Trigonal Hf5Ga2B3 from first principles

Hf5Ga2B3 was built from Hf5Ga2C3 (R-3m; itself a constructed crystal) by replacing C by B.

How was it computed?
VASP relaxed the cell in r2SCAN, with PBE PAW potentials (B, Ga_d, Hf_pv), a 520 eV cutoff, Gaussian smearing of 0.1 eV. A copy was also relaxed with PBEsol (VASP) and the machine-learned potential MACE-MPA-0.

Computing times, on virtual CPUs of a shared AMD EPYC server
Method | k-points | One run
r2SCAN (VASP) | 10×10×10 | 4 min on 16 CPUs
PBEsol (VASP) | 10×10×10 | 2.3 min on 16 CPUs
MACE-MPA-0 | n/a | under 1 s on 1 CPU
One run is the wall time to compute the 10-atom cell from scratch, at fixed geometry with those k-points, plus any analysis of its bands, orbitals and charges, which differs between methods.

The density of states is a broadened average over interpolated bands, and can be 20% or more from the value at the Fermi level itself.

Where are the atoms?
Trigonal, R-3m (No. 166, hexagonal axes), with a = 3.366 Å, c = 51.170 Å
B 3b (0, 0, 1/2), 6c (0, 0, 0.3615)
Ga 6c (0, 0, 0.0976)
Hf 3a (0, 0, 0), 6c (0, 0, 0.1920), 6c (0, 0, 0.2799)

What does the calculation predict?
Property | Method and value
Formation energy (eV/atom) | r2SCAN gives −0.504, PBEsol gives −0.460, MACE-MPA-0 gives −0.505
Volume per atom (Å³) | r2SCAN gives 16.74, PBEsol gives 16.39, MACE-MPA-0 gives 16.90
Bulk modulus (GPa) | MACE-MPA-0 gives 105
Density of states at E_F (states/eV per atom) | r2SCAN gives 0.51, PBEsol gives 0.57

It has no band gap in r2SCAN.

What is known of its stability?
At 0 K, MACE-MPA-0 finds no imaginary vibration in a supercell of 40 atoms.